Relaxed structures from a DFT study of the aqueous cleavage of the Ge-H bond of GeH(GeH3)2-H (a cluster model of germanium) by F⁻; 4 further explicit waters

They can include metastable forms and fragments. Learned potentials proposed many of the starting structures.

The reactants' complex (1 F, 3 Ge, 16 H and 4 O atoms, charge -1, singlet), relaxed in B3LYP-D4 in a continuum of water:
24
pbc="F F F"
Ge 1.741 2.308 0.718
Ge -0.307 1.165 1.374
Ge -2.168 1.903 -0.015
H -0.615 1.505 2.851
F -0.579 -2.462 -1.348
O 0.594 -0.308 -2.163
O 2.789 -1.034 -0.555
O -2.689 -1.875 0.048
O 1.085 -2.993 0.561
H 2.974 1.753 1.461
H 1.614 3.809 1.06
H 1.988 2.188 -0.799
H -0.144 -0.367 1.283
H -3.517 1.338 0.478
H -1.964 1.461 -1.479
H -2.258 3.445 0.007
H 0.093 -1.123 -1.868
H 0.092 0.438 -1.803
H 2.305 -1.745 -0.08
H 2.095 -0.663 -1.145
H -2.37 -1.256 0.72
H -1.879 -2.092 -0.492
H 0.418 -2.817 -0.164
H 0.702 -2.58 1.349

The products' complex (1 F, 3 Ge, 16 H and 4 O atoms, charge -1, singlet), relaxed in B3LYP-D4 in a continuum of water:
24
pbc="F F F"
Ge 2.988 0.544 -0.738
Ge 0.615 0.12 -0.417
Ge -0.221 0.092 1.868
H 1.865 3.077 1.046
F 1.38 -1.94 0.221
O -0.774 -3.303 -0.021
O -2.779 1.125 -0.807
O -0.182 1.764 -1.059
O -3.041 -1.668 -0.392
H 3.599 -0.447 -1.754
H 3.749 0.376 0.595
H 3.258 1.976 -1.256
H -0.096 -0.718 -1.491
H -1.114 -1.132 2.155
H 0.966 0.045 2.857
H -1.043 1.363 2.19
H 0.09 -2.795 0.067
H -0.667 -3.841 -0.819
H -3.218 1.33 -1.645
H -1.837 1.432 -0.925
H 0.073 2.511 -0.496
H 1.401 2.947 1.636
H -2.828 -0.72 -0.533
H -2.186 -2.138 -0.28
